Relaxed structures from a DFT study of interstitial H in amorphous In-Ga-Zn oxide (In:Ga:Zn = 3:1:1)

They can include metastable forms and reference structures, such as a clean host or a free molecule. Learned potentials proposed many of the starting structures, and made any amorphous part.

A periodic cell (Ga14HIn42O98Zn14, charge +1), relaxed in r2SCAN:
169
Lattice="12.9117 0 0 0 12.9117 0 0 0 12.9117" pbc="T T T"
O 0.667 3.401 0.046
O 2.454 5.431 0.047
O 10.671 3.085 0.148
O 12.284 5.955 0.265
O 10.084 7.93 0.299
O 2.146 8.238 0.486
In 12.15 1.726 0.618
O 10.946 12.746 0.689
O 8.994 5.604 0.81
In 6.082 11.284 0.833
O 8.064 12.39 0.754
O 4.886 8.772 0.851
Zn 8.596 9.093 0.954
In 3.717 6.872 1.117
O 0.86 0.513 1.211
O 3.858 11.471 1.171
In 7.148 1.38 1.347
O 12.073 9.544 1.283
In 3.959 0.758 1.468
In 0.89 5.186 1.482
Ga 7.173 6.048 1.481
In 12.788 11.565 1.47
H 6.037 3.674 1.625
In 9.281 3.668 1.657
In 10.9 6.461 1.697
O 3.052 2.752 1.763
O 5.341 5.68 1.788
Zn 0.866 8.592 1.887
O 5.803 0.144 2.288
O 5.859 2.961 2.257
O 7.388 7.694 2.445
O 9.305 10.218 2.372
In 9.581 12.42 2.367
O 8.991 1.662 2.51
O 10.886 4.57 2.582
O 0.172 6.958 2.704
O 7.793 4.743 2.795
O 2.831 5.862 2.845
In 5.56 8.747 2.884
O 1.122 10.399 2.86
O 6.466 10.581 2.913
Zn 2.991 11.098 2.947
In 4.119 4.153 2.991
O 12.256 1.79 3.135
In 1.53 2.002 3.137
Zn 11.006 9.62 3.051
O 11.439 11.708 3.197
O 2.917 0.2 3.269
O 0.842 4.1 3.323
O 3.618 9.263 3.343
O 10.169 7.465 3.374
Zn 8.123 10.304 3.925
Zn 6.258 12.32 3.981
In 11.801 3.691 4.158
Ga 6.899 4.157 4.253
In 1.336 6.083 4.338
In 8.317 7.325 4.316
O 8.309 12.254 4.29
Zn 9.121 2.068 4.393
O 3.257 2.784 4.526
In 12.172 0.129 4.596
O 11.797 9.033 4.748
O 5.198 4.653 4.777
O 7.243 2.445 4.867
Ga 11.298 7.296 4.856
In 0.714 9.947 4.897
O 5.645 8.238 5.028
O 1.135 0.954 5.135
O 12.187 5.748 5.106
In 3.341 0.745 5.326
O 9.926 3.625 5.306
O 7.558 5.683 5.335
O 10.426 0.953 5.438
O 1.721 7.925 5.41
In 3.659 8.845 5.376
O 8.213 9.126 5.441
O 5.074 12.537 5.415
O 2.547 10.675 5.578
Zn 5.67 6.395 5.765
O 12.708 11.533 5.973
O 12.419 3.061 6.184
O 9.933 7.201 6.159
In 9.178 12.434 6.239
In 3.525 3.996 6.28
O 1.665 5.077 6.29
O 3.929 6.195 6.642
Ga 0.815 1.93 6.679
Ga 6.993 2.146 6.652
In 9.092 5.087 6.665
Zn 6.594 9.073 6.844
Ga 9.591 8.92 6.941
O 10.056 10.755 6.905
Zn 10.563 2.448 6.956
In 12.625 5.034 7.048
O 2.594 2.126 7.1
O 7.571 0.394 7.218
O 5.304 1.745 7.254
In 2.156 7.091 7.436
Ga 2.507 10.673 7.44
O 7.926 3.436 7.514
In 5.451 12.445 7.47
O 6.095 7.223 7.611
O 3.377 9.008 7.584
O 3.278 12.323 7.684
O 10.829 4.377 7.843
In 11.971 10.91 7.809
O 0.125 6.902 7.854
O 5.87 10.483 7.943
O 4.563 4.165 8.134
O 8.251 9.049 8.203
O 10.048 1.087 8.29
O 0.294 1.221 8.317
Ga 4.797 6.004 8.438
O 0.991 10.251 8.382
O 11.01 8.96 8.523
O 8.742 5.78 8.618
In 2.254 0.803 8.884
Ga 5.041 2.576 8.907
In 7.408 7.363 9.226
In 8.086 0.705 9.335
Zn 7.405 4.266 9.259
O 3.299 6.816 9.268
Ga 10.148 4.736 9.531
Zn 4.034 8.695 9.48
O 5.964 12.778 9.576
In 12.19 7.443 9.659
O 11.887 11.747 9.713
In 11.608 1.017 9.785
O 6.125 5.675 9.799
O 3.753 1.795 9.915
O 6.692 2.471 9.852
In 9.581 9.777 9.881
In 6.39 10.728 10.044
O 8.381 11.547 10.179
O 5.853 8.71 10.323
O 11.186 3.275 10.39
O 0.698 6.01 10.519
In 0.81 10.601 10.488
O 2.199 12.374 10.499
O 10.879 6.072 10.606
O 8.677 8.064 10.691
O 8.777 4.345 10.822
O 2.595 9.228 10.779
O 9.443 1.094 10.986
In 4.411 0.164 11.137
O 12.55 8.87 11.146
In 2.263 7.058 11.356
O 12.775 1.017 11.548
In 12.389 4.618 11.6
Zn 5.4 5.526 11.611
Ga 9.487 2.835 11.671
O 4.975 11.107 11.69
Zn 6.247 2.633 11.796
O 10.236 10.339 11.815
In 9.085 6.449 11.854
O 4.331 7.095 11.92
O 4.746 3.796 11.964
In 9.469 12.207 12.107
Ga 1.383 0.145 12.174
Ga 5.957 8.295 12.225
O 2.951 1.128 12.484
O 6.92 6.669 12.543
In 2.833 3.317 12.619
Ga 11.373 9.102 12.551
O 1.146 11.182 12.582
O 5.645 0.957 12.685
In 3.177 10.018 12.707
O 7.162 9.697 12.769
O 7.929 2.805 12.904

A periodic cell (Ga14HIn42O98Zn14, charge +1), relaxed in HSE06:
169
Lattice="12.9117 0 0 0 12.9117 0 0 0 12.9117" pbc="T T T"
O 0.663 3.422 -0.001
O 2.428 5.452 0.044
O 10.65 3.059 0.183
O 12.25 5.904 0.327
O 10.146 7.896 0.278
In 12.164 1.74 0.53
O 2.162 8.265 0.498
Zn 8.798 9.361 0.596
O 8.115 12.37 0.716
O 10.979 12.744 0.65
In 6.071 11.294 0.823
O 8.953 5.605 0.872
O 4.891 8.736 0.875
In 3.703 6.869 1.11
O 3.88 11.506 1.132
O 0.832 0.554 1.211
H 5.559 3.36 1.185
In 7.189 1.344 1.303
O 12.115 9.57 1.269
In 4.062 0.894 1.479
In 0.902 5.2 1.499
Ga 7.095 5.966 1.527
In 12.799 11.595 1.472
In 9.251 3.644 1.659
O 5.256 5.574 1.688
In 10.858 6.432 1.727
O 2.935 2.836 1.777
O 5.571 2.743 1.933
Zn 0.893 8.617 1.918
O 5.863 0.098 2.258
O 9.336 10.223 2.279
In 9.605 12.421 2.329
O 8.986 1.63 2.51
O 7.201 7.492 2.647
O 7.624 4.519 2.717
O 10.773 4.579 2.67
O 0.185 6.975 2.711
O 2.83 5.887 2.861
In 5.536 8.743 2.917
O 1.127 10.455 2.877
O 6.464 10.549 2.888
Zn 3.002 11.164 2.887
In 4.137 4.176 2.971
Zn 11.017 9.621 3.007
In 1.498 2.022 3.121
O 2.969 0.28 3.221
O 12.254 1.809 3.205
O 11.444 11.744 3.186
O 0.805 4.131 3.325
O 10.166 7.483 3.383
O 3.63 9.346 3.367
Zn 8.144 10.262 3.821
Zn 6.248 12.275 3.97
In 11.796 3.708 4.177
O 8.311 12.204 4.244
Ga 6.947 4.194 4.347
In 1.335 6.105 4.339
Zn 9.126 2.062 4.394
In 8.342 7.357 4.364
O 3.284 2.837 4.524
In 12.158 0.155 4.61
O 11.825 9.05 4.701
O 5.223 4.686 4.75
O 7.247 2.453 4.882
Ga 11.309 7.326 4.854
In 0.693 10.017 4.908
O 1.16 0.944 5.117
O 12.185 5.775 5.119
O 5.585 8.294 5.107
In 3.384 0.816 5.265
O 9.937 3.61 5.343
O 7.613 5.688 5.348
O 1.73 7.935 5.42
In 3.617 8.916 5.382
O 8.221 9.164 5.427
O 5.065 12.553 5.416
O 10.392 0.922 5.456
O 2.497 10.703 5.643
Zn 5.647 6.427 5.763
O 12.64 11.557 5.997
O 12.442 3.059 6.208
O 9.947 7.238 6.163
In 9.15 12.359 6.156
In 3.522 4.014 6.282
O 1.662 5.082 6.276
Ga 0.845 1.916 6.665
Ga 7.037 2.123 6.665
In 9.119 5.08 6.696
O 3.93 6.154 6.668
Zn 6.564 9.055 6.862
O 10.04 10.756 6.95
Zn 10.577 2.441 6.962
In 12.637 5.048 7.041
Ga 9.57 8.933 6.954
O 2.632 2.093 7.066
O 7.631 0.377 7.21
O 5.354 1.713 7.261
In 2.177 7.089 7.428
O 7.929 3.448 7.509
Ga 2.501 10.671 7.498
In 5.462 12.437 7.476
O 6.095 7.183 7.63
O 3.359 9.006 7.605
O 3.333 12.265 7.806
O 10.856 4.419 7.866
O 0.16 6.889 7.885
In 11.945 10.941 7.856
O 5.904 10.494 7.955
O 4.564 4.132 8.134
O 8.245 9.003 8.221
O 0.346 1.224 8.318
O 10.088 1.154 8.352
O 0.966 10.306 8.42
Ga 4.795 5.97 8.456
O 8.747 5.776 8.632
O 10.998 8.98 8.572
In 2.289 0.797 8.882
Ga 5.072 2.551 8.894
In 7.39 7.335 9.245
In 8.128 0.678 9.325
Zn 7.427 4.261 9.271
O 3.302 6.804 9.267
Zn 4.038 8.678 9.499
Ga 10.171 4.769 9.555
O 6.025 12.771 9.576
In 12.199 7.466 9.657
In 11.653 1.044 9.78
O 6.718 2.465 9.835
O 6.118 5.647 9.821
O 11.875 11.771 9.758
O 3.791 1.769 9.906
In 9.548 9.721 9.918
In 6.396 10.724 10.055
O 8.418 11.513 10.187
O 5.86 8.704 10.331
O 11.207 3.318 10.43
In 0.83 10.643 10.511
O 2.214 12.406 10.528
O 0.694 6.077 10.561
O 10.884 6.115 10.619
O 8.639 8.028 10.729
O 8.802 4.369 10.846
O 2.592 9.234 10.796
O 9.454 1.101 10.984
In 4.417 0.143 11.133
O 12.545 8.925 11.117
In 2.282 7.084 11.359
O 12.823 1.029 11.523
In 12.409 4.672 11.602
O 4.947 11.088 11.646
Ga 9.503 2.842 11.672
Zn 5.403 5.503 11.651
Zn 6.257 2.579 11.762
In 9.068 6.427 11.904
O 4.329 7.087 11.918
O 10.119 10.254 11.946
O 4.765 3.761 12.039
In 9.521 12.227 12.071
Ga 1.429 0.171 12.202
Ga 5.957 8.276 12.242
O 2.994 1.16 12.516
O 5.705 0.876 12.631
In 2.815 3.343 12.632
O 6.907 6.655 12.588
Ga 11.439 9.07 12.555
O 1.16 11.215 12.595
O 7.116 9.73 12.727
In 3.195 10.027 12.71
O 7.942 2.777 12.879

A periodic cell (Ga14HIn42O98Zn14, charge +1), relaxed in r2SCAN:
169
Lattice="12.9117 0 0 0 12.9117 0 0 0 12.9117" pbc="T T T"
O 7.932 2.819 0.049
O 0.675 3.395 0.036
O 2.459 5.441 0.026
O 10.665 3.107 0.158
O 12.307 5.952 0.258
O 10.089 7.93 0.29
O 2.109 8.308 0.409
In 12.123 1.728 0.552
O 10.918 12.768 0.697
O 9.019 5.605 0.789
O 4.881 8.854 0.797
O 8.016 12.472 0.797
In 6.108 11.286 0.858
Zn 8.586 9.062 0.993
In 3.652 6.991 1.063
O 3.854 11.493 1.092
O 0.818 0.541 1.205
O 12.045 9.562 1.265
In 3.956 0.748 1.479
In 7.048 1.514 1.494
In 0.898 5.155 1.481
Ga 7.225 6.08 1.473
In 12.743 11.585 1.464
In 9.278 3.695 1.693
In 10.916 6.46 1.686
O 3.089 2.753 1.836
Zn 0.815 8.582 1.817
O 5.366 6.014 1.88
O 5.771 0.115 2.331
O 7.482 7.748 2.403
O 9.306 10.244 2.361
In 9.548 12.451 2.387
O 8.967 1.703 2.562
O 5.887 2.987 2.601
O 10.944 4.555 2.564
In 4.274 4.341 2.69
O 2.799 5.882 2.745
O 0.185 6.95 2.682
In 5.577 8.654 2.836
O 1.094 10.369 2.824
Zn 2.963 10.978 2.751
O 7.832 4.86 2.858
O 6.451 10.521 2.901
In 1.505 1.919 3.106
Zn 10.987 9.638 3.058
O 2.803 0.087 3.19
O 12.257 1.765 3.209
O 11.427 11.728 3.208
O 0.911 4.037 3.34
O 3.624 9.222 3.296
O 10.157 7.429 3.372
Zn 8.119 10.237 3.909
Zn 6.27 12.245 3.992
Ga 6.731 3.965 4.058
In 11.832 3.691 4.168
In 1.368 6.1 4.306
In 8.297 7.201 4.304
O 8.297 12.205 4.286
Zn 9.133 2.107 4.44
H 4.356 2.302 4.435
In 12.153 0.132 4.642
O 5.045 4.582 4.715
O 11.792 9.011 4.726
O 3.476 2.303 4.845
Ga 11.281 7.274 4.85
O 7.265 2.417 4.949
In 0.714 9.914 4.852
O 5.624 8.188 4.985
O 12.224 5.753 5.082
O 1.159 0.966 5.201
In 3.132 0.092 5.294
O 9.952 3.651 5.314
In 3.701 8.913 5.345
O 7.467 5.623 5.361
O 1.763 7.978 5.377
O 8.19 9.058 5.423
O 5.089 12.339 5.436
O 10.406 0.946 5.479
O 2.547 10.777 5.55
Zn 5.649 6.339 5.733
O 12.758 11.504 5.945
O 12.411 3.054 6.197
O 1.706 5.092 6.193
O 9.929 7.173 6.158
In 9.135 12.42 6.228
In 3.545 3.949 6.354
Ga 0.808 1.946 6.744
Ga 6.996 2.156 6.716
In 9.043 5.065 6.66
O 3.957 6.173 6.677
Zn 6.6 9.084 6.843
O 10.074 10.743 6.822
Ga 9.58 8.911 6.907
Zn 10.55 2.471 6.983
In 12.664 5.027 7.023
O 7.56 0.377 7.247
O 5.306 1.741 7.32
In 2.189 7.1 7.395
O 2.376 2.504 7.46
O 3.371 9.062 7.528
Ga 2.477 10.709 7.45
In 5.452 12.469 7.487
O 7.995 3.378 7.603
O 6.101 7.27 7.62
O 3.189 12.431 7.576
O 10.845 4.411 7.831
O 0.167 6.898 7.825
In 11.963 10.923 7.772
O 5.822 10.487 7.963
O 4.703 4.181 8.142
O 8.262 9.103 8.192
O 0.242 1.032 8.271
O 10.031 1.101 8.312
Ga 4.838 6.03 8.444
O 0.977 10.266 8.372
O 11.016 8.963 8.482
O 8.735 5.779 8.619
In 2.235 0.904 8.932
Ga 5.066 2.589 8.964
O 3.322 6.86 9.244
In 7.44 7.397 9.214
Zn 7.409 4.286 9.296
In 8.091 0.743 9.355
Zn 4.072 8.735 9.428
Ga 10.162 4.73 9.521
In 12.186 7.451 9.617
O 5.955 12.807 9.589
O 11.815 11.696 9.7
In 11.582 0.991 9.776
O 6.149 5.72 9.827
O 6.698 2.493 9.933
In 9.626 9.828 9.866
O 3.769 1.841 9.988
In 6.41 10.751 10.041
O 8.382 11.577 10.18
O 5.871 8.735 10.321
O 11.209 3.282 10.384
O 0.702 6.028 10.487
In 0.77 10.618 10.475
O 2.209 12.393 10.48
O 10.892 6.082 10.584
O 8.723 8.095 10.668
O 2.598 9.262 10.706
O 8.796 4.358 10.835
O 9.442 1.109 11.014
O 12.521 8.883 11.118
In 4.439 0.204 11.174
In 2.278 7.072 11.287
O 12.777 1.007 11.514
In 12.399 4.637 11.578
Zn 5.408 5.564 11.62
Ga 9.46 2.845 11.706
O 5.002 11.143 11.672
In 9.104 6.468 11.832
O 10.232 10.383 11.816
Zn 6.258 2.692 11.878
O 4.326 7.131 11.902
O 4.765 3.858 12.097
In 9.398 12.219 12.146
Ga 1.381 0.147 12.16
Ga 5.983 8.332 12.214
O 2.926 1.142 12.506
O 6.937 6.696 12.539
Ga 11.347 9.121 12.53
In 2.832 3.316 12.63
In 3.199 10.055 12.604
O 1.126 11.203 12.565
O 5.598 1.033 12.769
O 7.198 9.725 12.76

A periodic cell (Ga14HIn42O98Zn14, charge +1), relaxed in HSE06:
169
Lattice="12.9117 0 0 0 12.9117 0 0 0 12.9117" pbc="T T T"
O 7.904 2.828 0.057
O 2.449 5.438 0.054
O 10.628 3.062 0.172
O 12.27 5.903 0.275
O 10.101 7.929 0.294
O 2.129 8.309 0.415
In 12.122 1.726 0.451
O 10.92 12.761 0.671
O 9.01 5.603 0.799
O 4.877 8.813 0.817
O 8.027 12.469 0.785
In 6.115 11.296 0.856
Zn 8.587 9.048 1.009
In 3.655 6.967 1.065
O 3.857 11.489 1.089
O 0.782 0.576 1.201
O 12.055 9.595 1.239
In 3.962 0.754 1.479
In 7.045 1.508 1.486
In 0.886 5.155 1.473
Ga 7.203 6.054 1.479
In 12.741 11.612 1.454
In 9.272 3.684 1.698
In 10.895 6.435 1.693
O 3.073 2.748 1.836
O 5.345 5.913 1.796
Zn 0.812 8.595 1.803
O 5.776 0.1 2.304
O 7.433 7.713 2.435
O 9.314 10.247 2.361
In 9.554 12.459 2.364
O 8.954 1.691 2.563
O 5.837 2.922 2.616
O 10.914 4.544 2.588
In 4.257 4.324 2.698
O 0.2 6.944 2.655
Zn 2.947 10.999 2.747
O 7.796 4.796 2.833
O 2.823 5.891 2.774
O 1.078 10.388 2.823
In 5.567 8.691 2.85
O 6.457 10.53 2.898
Zn 11.015 9.679 3.032
In 1.476 1.911 3.085
O 2.8 0.116 3.185
O 11.427 11.767 3.195
O 12.268 1.764 3.301
O 0.899 4.04 3.308
O 3.631 9.261 3.314
O 10.137 7.403 3.37
Zn 8.123 10.247 3.901
Ga 6.706 3.906 4.029
Zn 6.265 12.259 3.985
In 11.839 3.698 4.176
In 1.367 6.111 4.29
In 8.293 7.228 4.319
O 8.299 12.204 4.278
Zn 9.152 2.098 4.447
H 4.354 2.318 4.45
In 12.151 0.126 4.673
O 5.063 4.574 4.703
O 11.819 9.002 4.667
Ga 11.272 7.286 4.834
In 0.716 9.922 4.849
O 3.483 2.317 4.869
O 7.282 2.407 4.958
O 5.594 8.19 4.99
O 12.229 5.773 5.069
O 1.169 0.946 5.23
In 3.137 0.112 5.29
O 9.967 3.643 5.328
In 3.685 8.928 5.343
O 7.497 5.658 5.364
O 1.766 7.983 5.375
O 8.182 9.07 5.425
O 5.084 12.362 5.436
O 10.4 0.923 5.509
O 2.533 10.787 5.551
Zn 5.655 6.332 5.728
O 12.72 11.474 5.949
O 12.431 3.078 6.209
O 1.702 5.109 6.173
O 9.95 7.205 6.163
In 9.124 12.392 6.206
In 3.538 3.959 6.361
Ga 0.827 1.968 6.742
Ga 7.018 2.146 6.723
In 9.04 5.059 6.661
O 3.962 6.145 6.682
O 10.063 10.741 6.847
Ga 9.569 8.914 6.915
Zn 6.587 9.07 6.859
Zn 10.562 2.483 6.991
In 12.66 5.056 7.004
O 7.591 0.37 7.256
O 5.339 1.724 7.33
In 2.205 7.095 7.381
Ga 2.475 10.713 7.446
O 2.391 2.517 7.462
O 3.367 9.067 7.518
In 5.459 12.473 7.485
O 7.997 3.385 7.594
O 6.086 7.264 7.637
O 3.2 12.425 7.575
O 10.855 4.445 7.828
In 11.958 10.908 7.794
O 0.198 6.887 7.855
O 5.835 10.503 7.961
O 4.708 4.166 8.14
O 8.258 9.07 8.201
O 0.272 1.065 8.275
O 10.044 1.152 8.359
Ga 4.834 6.012 8.449
O 0.983 10.279 8.379
O 11.008 8.977 8.514
O 8.735 5.769 8.618
In 2.253 0.899 8.916
Ga 5.077 2.578 8.962
O 3.323 6.86 9.232
In 7.431 7.369 9.217
Zn 7.422 4.277 9.3
In 8.103 0.731 9.359
Zn 4.072 8.723 9.433
Ga 10.182 4.74 9.525
In 12.199 7.47 9.624
O 5.962 12.802 9.587
O 11.871 11.73 9.69
In 11.616 1.002 9.751
O 6.146 5.707 9.827
O 6.707 2.486 9.929
In 9.578 9.786 9.874
O 3.786 1.81 9.97
In 6.395 10.759 10.036
O 8.372 11.558 10.177
O 5.87 8.75 10.337
O 11.245 3.314 10.392
O 0.712 6.077 10.522
In 0.783 10.633 10.476
O 2.225 12.4 10.474
O 10.896 6.107 10.575
O 8.694 8.063 10.677
O 2.608 9.273 10.725
O 8.818 4.36 10.838
O 9.412 1.107 11.031
O 12.525 8.904 11.116
In 4.444 0.202 11.175
In 2.29 7.097 11.3
O 12.801 1.001 11.48
In 12.423 4.665 11.555
Zn 5.403 5.562 11.626
Ga 9.425 2.839 11.72
O 5.015 11.154 11.683
In 9.111 6.46 11.846
O 10.217 10.375 11.791
Zn 6.233 2.688 11.872
O 4.317 7.128 11.902
O 4.726 3.846 12.039
Ga 1.402 0.149 12.143
In 9.399 12.212 12.133
Ga 5.988 8.324 12.226
O 2.93 1.143 12.514
O 6.938 6.692 12.546
Ga 11.342 9.133 12.52
In 2.824 3.318 12.642
In 3.213 10.049 12.615
O 1.133 11.225 12.563
O 5.59 1.033 12.77
O 7.182 9.714 12.8
O 0.677 3.4 12.902

A periodic cell (Ga14HIn42O98Zn14, charge +1), relaxed in r2SCAN:
169
Lattice="12.9117 0 0 0 12.9117 0 0 0 12.9117" pbc="T T T"
O 7.904 2.871 0.025
O 0.653 3.432 0.04
O 2.463 5.462 0.042
O 10.649 3.135 0.154
O 12.354 6.012 0.237
O 10.082 7.951 0.185
O 2.143 8.282 0.458
In 12.107 1.758 0.625
O 9.012 5.651 0.727
O 4.876 8.933 0.715
O 10.904 12.779 0.669
In 6.093 11.303 0.814
O 7.99 12.499 0.764
Zn 8.621 9.143 0.884
In 3.709 6.944 1.085
O 3.866 11.526 1.054
O 0.824 0.533 1.188
O 12.063 9.546 1.267
In 3.908 0.751 1.417
In 7.015 1.59 1.478
In 0.904 5.192 1.496
Ga 7.268 6.238 1.496
In 12.742 11.587 1.468
In 10.899 6.497 1.587
O 3.046 2.719 1.724
In 9.27 3.761 1.669
Zn 0.855 8.618 1.872
O 5.476 6.447 2.128
O 5.747 0.211 2.313
O 9.364 10.3 2.262
In 9.539 12.494 2.339
O 7.677 7.91 2.366
O 8.945 1.765 2.515
O 5.963 3.273 2.542
O 10.937 4.638 2.551
O 0.322 6.968 2.737
O 2.924 5.788 2.767
In 5.615 8.593 2.79
O 1.123 10.408 2.836
Zn 2.998 11.055 2.774
O 7.93 5.068 2.897
O 6.397 10.538 2.863
In 4.097 4.053 3.02
O 12.204 1.855 3.071
In 1.487 1.982 3.1
Zn 10.993 9.632 3.069
O 2.824 0.12 3.178
O 11.419 11.764 3.197
O 0.922 4.1 3.331
O 10.363 7.477 3.332
O 3.698 9.299 3.285
Zn 8.116 10.239 3.749
Zn 6.213 12.271 3.95
Ga 6.785 4.152 4.056
In 11.867 3.78 4.151
In 8.49 7.183 4.209
O 8.254 12.211 4.212
In 1.534 6.141 4.329
Zn 9.156 2.186 4.386
O 3.285 2.65 4.459
In 12.119 0.22 4.589
Ga 11.485 7.265 4.834
O 11.857 9.046 4.758
O 7.3 2.555 4.879
O 5.126 4.727 4.934
In 0.727 10.05 4.882
O 1.065 1.027 5.103
O 5.647 8.281 5.114
In 3.18 0.51 5.232
O 12.449 5.761 5.184
O 9.998 3.708 5.271
In 3.742 9.118 5.329
O 8.33 9.083 5.266
O 10.354 0.981 5.442
O 7.568 5.732 5.371
O 1.854 8.067 5.38
O 5.028 12.505 5.401
O 2.539 10.876 5.633
Zn 5.756 6.396 5.781
O 12.646 11.576 5.933
O 12.451 3.072 6.123
O 10.045 7.165 6.072
In 9.117 12.391 6.125
In 3.639 3.682 6.241
O 2.267 5.39 6.246
Ga 7.075 2.222 6.637
In 9.139 5.118 6.641
Zn 6.734 9.259 6.593
Ga 0.833 1.992 6.785
Ga 9.645 8.878 6.843
Zn 10.579 2.503 6.947
O 9.989 10.762 6.932
O 2.685 1.842 6.995
O 7.584 0.441 7.166
O 5.349 1.916 7.207
In 12.826 4.953 7.169
In 2.117 7.274 7.398
In 5.469 12.535 7.432
Ga 2.499 10.689 7.513
O 8.068 3.409 7.564
O 5.686 6.945 7.618
O 3.41 9.037 7.556
O 10.866 4.446 7.818
O 0.133 6.938 7.793
O 5.999 10.561 7.801
In 11.94 11.007 7.78
O 3.402 12.195 7.94
O 8.172 8.884 7.968
O 0.264 0.898 8.189
O 4.315 4.168 8.197
O 10.081 1.154 8.316
O 1.012 3.59 8.325
O 0.943 10.218 8.346
O 10.96 8.958 8.479
H 1.862 3.953 8.605
O 8.695 5.801 8.591
Ga 4.717 5.858 8.758
In 2.226 0.745 8.885
Ga 5.038 2.588 8.919
In 7.294 7.348 9.069
O 3.209 6.816 9.19
In 8.128 0.733 9.288
Zn 7.464 4.26 9.267
Ga 10.169 4.731 9.5
Zn 4.002 8.684 9.474
O 6.005 12.856 9.524
In 12.168 7.461 9.6
O 11.835 11.725 9.719
In 11.636 1.036 9.762
In 9.56 9.779 9.842
O 3.725 1.792 9.876
O 6.654 2.535 9.867
O 6.147 5.629 9.911
In 6.374 10.769 9.939
O 8.375 11.534 10.094
O 5.826 8.729 10.226
O 11.172 3.286 10.399
O 0.678 6.056 10.495
In 0.747 10.623 10.47
O 2.125 12.357 10.514
O 10.865 6.102 10.562
O 8.562 8.082 10.564
O 2.555 9.231 10.728
O 8.791 4.371 10.81
O 9.37 1.114 11.002
In 4.427 0.216 11.123
O 12.529 8.883 11.105
In 2.179 7.107 11.407
O 12.739 1.042 11.542
In 12.39 4.642 11.572
O 4.973 11.153 11.572
Ga 9.463 2.853 11.688
Zn 5.428 5.553 11.742
Zn 6.249 2.696 11.826
In 9.049 6.495 11.751
O 10.202 10.37 11.785
O 4.306 7.121 11.867
O 4.713 3.836 11.965
In 9.387 12.223 12.114
Ga 1.338 0.151 12.165
Ga 5.962 8.379 12.156
O 2.907 1.148 12.427
Ga 11.369 9.155 12.516
In 2.8 3.328 12.599
O 6.898 6.733 12.552
In 3.186 10.06 12.611
O 1.105 11.182 12.585
O 5.588 1.048 12.722
O 7.197 9.771 12.667
